Relaxed crystal structures

ScNi2Al3 (P6/mmm), relaxed in r2SCAN:
{"group": "P6/mmm", "cell": {"a": 8.734, "c": 4.024}, "sites": [["Sc", "1a", 0, 0, 0], ["Sc", "2d", "1/3", "2/3", 0.5], ["Ni", "6l", 0.1787, 0.3574, 0], ["Al", "3f", 0.5, 0, 0], ["Al", "6k", 0.3001, 0, 0.5]]}

ScNi2Al3 (P4/mmm), relaxed in r2SCAN:
{"group": "P4/mmm", "cell": {"a": 4.07, "c": 10.38}, "sites": [["Sc", "2g", 0, 0, 0.3067], ["Ni", "4i", 0, 0.5, 0.1343], ["Al", "1a", 0, 0, 0], ["Al", "1c", 0.5, 0.5, 0], ["Al", "2h", 0.5, 0.5, 0.2813], ["Al", "2e", 0, 0.5, 0.5]]}

YNi2B3 (I4/mmm), relaxed in r2SCAN:
{"group": "I4/mmm", "cell": {"a": 3.623, "c": 10.244}, "sites": [["Y", "2a", 0, 0, 0], ["Ni", "4d", 0, 0.5, 0.25], ["B", "4e", 0, 0, 0.3441], ["B", "2b", 0, 0, 0.5]]}

LuNi2Al3 (P6/mmm), relaxed in r2SCAN:
{"group": "P6/mmm", "cell": {"a": 8.867, "c": 4.026}, "sites": [["Lu", "1a", 0, 0, 0], ["Lu", "2d", "1/3", "2/3", 0.5], ["Ni", "6l", 0.1808, 0.3616, 0], ["Al", "3f", 0.5, 0, 0], ["Al", "6k", 0.2982, 0, 0.5]]}
